Relaxed structures: I4/mcm AgAuF4(100) on Cmcm Ta3N5(110)

1 cell of AgAuF4(100) on 1 of Ta3N5(110), with [010] along [1-10]; the film is strained by −2.6% and −4.9% in the plane and +5.8% along its normal. The learned potential PET-MAD placed the film on the substrate, for up to three pairs of terminations. DFT then relaxed up to 6 Å on each side of the interface, with the rest of the substrate held and the rest of the film rigid, and the same atoms of each slab alone.

The strained slab of I4/mcm AgAuF4(100) alone (16 Ag, 16 Au and 64 F atoms), relaxed in r2SCAN+rVV10:
96
Lattice="5.4743 0 0 0 10.272 0 0 0 38.4" pbc="T T F"
F 1.02 1.567 7.707
F 1.03 4.271 7.706
F 4.313 6.703 7.707
F 4.305 9.407 7.705
Ag 2.665 0.355 8.739
Au 0.053 2.923 8.687
Ag 2.667 5.491 8.741
Au 5.28 8.058 8.687
F 4.533 1.581 9.691
F 4.541 4.27 9.691
F 0.799 6.718 9.693
F 0.792 9.406 9.691
F 1.778 1.572 10.688
F 1.777 4.279 10.688
F 3.554 6.707 10.689
F 3.555 9.414 10.686
Ag 5.403 0.358 11.695
Au 2.701 2.926 11.735
Ag 5.404 5.494 11.697
Au 2.631 8.061 11.736
F 3.621 1.571 12.784
F 3.62 4.282 12.784
F 1.711 6.707 12.786
F 1.713 9.418 12.784
F 0.896 1.623 13.663
F 0.893 4.231 13.665
F 4.433 6.762 13.664
F 4.441 9.371 13.665
Ag 2.664 0.358 14.735
Au 5.403 2.926 14.737
Ag 2.667 5.492 14.74
Au 5.403 8.063 14.738
F 4.436 1.623 15.812
F 4.439 4.231 15.811
F 0.897 6.758 15.807
F 0.893 9.364 15.817
F 1.696 1.626 16.639
F 1.704 4.235 16.64
F 3.633 6.759 16.637
F 3.63 9.367 16.64
Ag 5.404 0.356 17.715
Au 2.666 2.927 17.713
Ag 5.402 5.494 17.71
Au 2.666 8.062 17.712
F 3.634 1.622 18.782
F 3.63 4.228 18.792
F 1.698 6.759 18.786
F 1.702 9.367 18.786
F 0.896 1.623 19.612
F 0.893 4.231 19.615
F 4.433 6.762 19.613
F 4.441 9.371 19.615
Ag 2.664 0.358 20.684
Au 5.403 2.926 20.687
Ag 2.667 5.492 20.69
Au 5.403 8.063 20.688
F 4.436 1.623 21.761
F 4.439 4.231 21.761
F 0.897 6.758 21.756
F 0.893 9.364 21.767
F 1.696 1.626 22.588
F 1.704 4.235 22.59
F 3.633 6.759 22.587
F 3.63 9.367 22.59
Ag 5.404 0.356 23.664
Au 2.666 2.927 23.662
Ag 5.402 5.494 23.659
Au 2.666 8.062 23.662
F 3.634 1.622 24.731
F 3.63 4.228 24.742
F 1.698 6.759 24.736
F 1.702 9.367 24.736
F 0.887 1.575 25.627
F 0.881 4.281 25.63
F 4.446 6.713 25.624
F 4.453 9.421 25.631
Ag 2.664 0.355 26.722
Au 5.439 2.925 26.679
Ag 2.668 5.491 26.723
Au 5.367 8.062 26.678
F 4.52 1.566 27.724
F 4.518 4.278 27.727
F 0.816 6.704 27.72
F 0.814 9.414 27.73
F 1.786 1.589 28.74
F 1.802 4.269 28.746
F 3.547 6.724 28.739
F 3.534 9.401 28.745
Ag 5.401 0.351 29.712
Ag 5.403 5.489 29.706
Au 2.778 2.921 29.754
Au 2.556 8.056 29.754
F 3.729 1.556 30.734
F 3.743 4.271 30.741
F 1.606 6.691 30.735
F 1.596 9.41 30.737
